Relaxed structures from a DFT study of a vacancy of O next to a vacancy of O in HfO2 (P21/c); on the O site with 4 Hf at a mean 2.20 Å and the O site with 3 Hf at a mean 2.08 Å

They can include metastable forms, forms that only their symmetry keeps from distorting, and reference structures, such as a clean host or a free molecule. Many lattices were held, and may come from another functional. Learned potentials proposed many of the starting structures, and made any amorphous part.

A supercell with the defect (48 Hf and 94 O atoms, charge +1, net moment 1 μB), relaxed in HSE06:
142
Lattice="-4.2489 10.3633 -5.2169 4.2489 10.3633 5.2169 11.0918 -5.1816 -5.2374" pbc="T T T"
Hf 7.743 5.427 -8.899
O 6.168 6.527 -7.954
O 6.665 3.841 -7.775
O 6.65 9.037 -7.725
O 8.509 11.316 -7.068
O 8.485 0.853 -7.032
O 3.369 6.041 -7.047
O 8.475 6.061 -7.04
Hf 5.086 4.972 -6.772
Hf 5.063 10.127 -6.765
Hf 7.313 2.368 -6.315
Hf 2.185 7.547 -6.313
Hf 7.3 7.571 -6.306
O 9.046 -1.765 -6.059
O 3.916 3.467 -6.044
O 9.024 3.459 -6.043
O 3.903 8.634 -6.034
O -1.244 8.67 -6.004
O 9.011 8.669 -6.028
O 10.856 1.252 -5.35
O 5.739 6.434 -5.35
O 5.738 11.611 -5.356
O 10.902 -3.99 -5.336
O 5.742 1.25 -5.344
O 0.613 6.441 -5.338
O 10.851 6.441 -5.347
O 0.626 11.622 -5.336
O 10.846 11.634 -5.342
O 6.226 3.926 -5.138
O 1.093 9.104 -5.113
O 6.209 9.11 -5.114
O 8.063 12.125 -4.502
O 8.045 1.719 -4.434
O 2.934 6.894 -4.437
O 8.048 6.91 -4.432
O -2.168 12.096 -4.409
O 2.939 12.075 -4.432
Hf 4.656 2.811 -4.155
Hf 9.756 2.804 -4.162
Hf 9.768 7.992 -4.153
Hf 9.757 -2.372 -4.15
Hf -0.472 7.992 -4.137
Hf 4.647 7.988 -4.144
Hf 9.777 13.146 -4.104
Hf -0.452 13.178 -4.13
Hf 4.639 13.177 -4.14
Hf 6.862 0.216 -3.706
Hf 11.99 0.217 -3.716
Hf 1.761 5.399 -3.701
Hf 6.874 5.4 -3.711
Hf 11.971 5.379 -3.701
Hf 1.758 10.579 -3.697
Hf 6.884 10.588 -3.708
Hf 11.995 10.574 -3.706
Hf 6.872 15.757 -3.714
O 8.601 14.673 -3.476
O 8.591 -0.873 -3.435
O 3.476 4.304 -3.419
O 8.597 4.317 -3.432
O -1.654 9.495 -3.409
O 3.468 9.48 -3.408
O 8.597 9.508 -3.431
O 3.472 14.67 -3.411
O 5.305 1.337 -2.735
O 10.408 1.323 -2.739
O 0.19 6.511 -2.726
O 5.311 6.524 -2.735
O 10.433 6.51 -2.739
O 0.195 11.698 -2.72
O 5.314 11.702 -2.742
O 10.438 11.688 -2.726
O 5.306 16.877 -2.731
O 5.781 -1.335 -2.506
O 0.677 3.837 -2.502
O 10.894 3.828 -2.507
O 5.791 3.852 -2.514
O 0.661 9.03 -2.499
O 5.791 9.043 -2.502
O 10.896 9.021 -2.509
O 0.668 14.211 -2.493
O 5.785 14.215 -2.511
O 7.636 11.26 -1.853
O 2.515 0.892 -1.824
O 7.612 0.868 -1.827
O 12.691 5.964 -1.758
O 2.512 6.068 -1.831
O 7.616 6.058 -1.823
O 2.507 11.244 -1.818
O 2.495 16.412 -1.809
Hf 4.218 -0.217 -1.528
Hf -0.886 4.957 -1.53
Hf 4.224 4.971 -1.541
Hf 9.323 4.968 -1.542
Hf -0.893 10.149 -1.527
Hf 4.218 10.149 -1.531
Hf 9.335 10.144 -1.539
Hf -0.896 15.336 -1.525
Hf 4.219 15.327 -1.531
Hf 11.463 2.333 -1.121
Hf 1.353 2.383 -1.075
Hf 6.438 2.374 -1.096
Hf 1.328 7.552 -1.09
Hf 6.44 7.56 -1.091
Hf 11.548 7.553 -1.09
Hf 1.326 12.733 -1.078
Hf 6.445 12.743 -1.1
Hf 1.317 17.905 -1.098
O 3.046 3.48 -0.795
O 8.162 3.46 -0.813
O 3.027 8.672 -0.775
O 8.152 8.654 -0.808
O 3.04 13.821 -0.796
O 4.874 6.441 -0.123
O 9.983 6.43 -0.126
O 4.881 11.62 -0.12
O 0.238 3.915 0.117
O 5.359 3.927 0.104
O 10.477 3.913 0.089
O 0.235 9.108 0.118
O 5.343 9.105 0.127
O 10.471 9.097 0.097
O 0.241 14.292 0.116
O 5.354 14.289 0.099
O 2.083 6.876 0.77
O 7.185 6.897 0.791
O 12.288 6.914 0.796
O 2.08 12.049 0.825
O 7.195 12.074 0.773
O 2.044 17.285 0.805
Hf 3.78 7.977 1.085
Hf 8.899 7.985 1.074
Hf 3.791 13.171 1.073
Hf 6.009 5.397 1.514
Hf 6.026 10.582 1.519
O 2.606 4.311 1.823
O 7.722 9.484 1.807
O 2.619 14.675 1.799
O 2.56 9.406 1.904
O 4.447 6.515 2.487
O 4.438 11.689 2.502
O 4.923 9.048 2.767
Hf 3.378 10.211 3.659
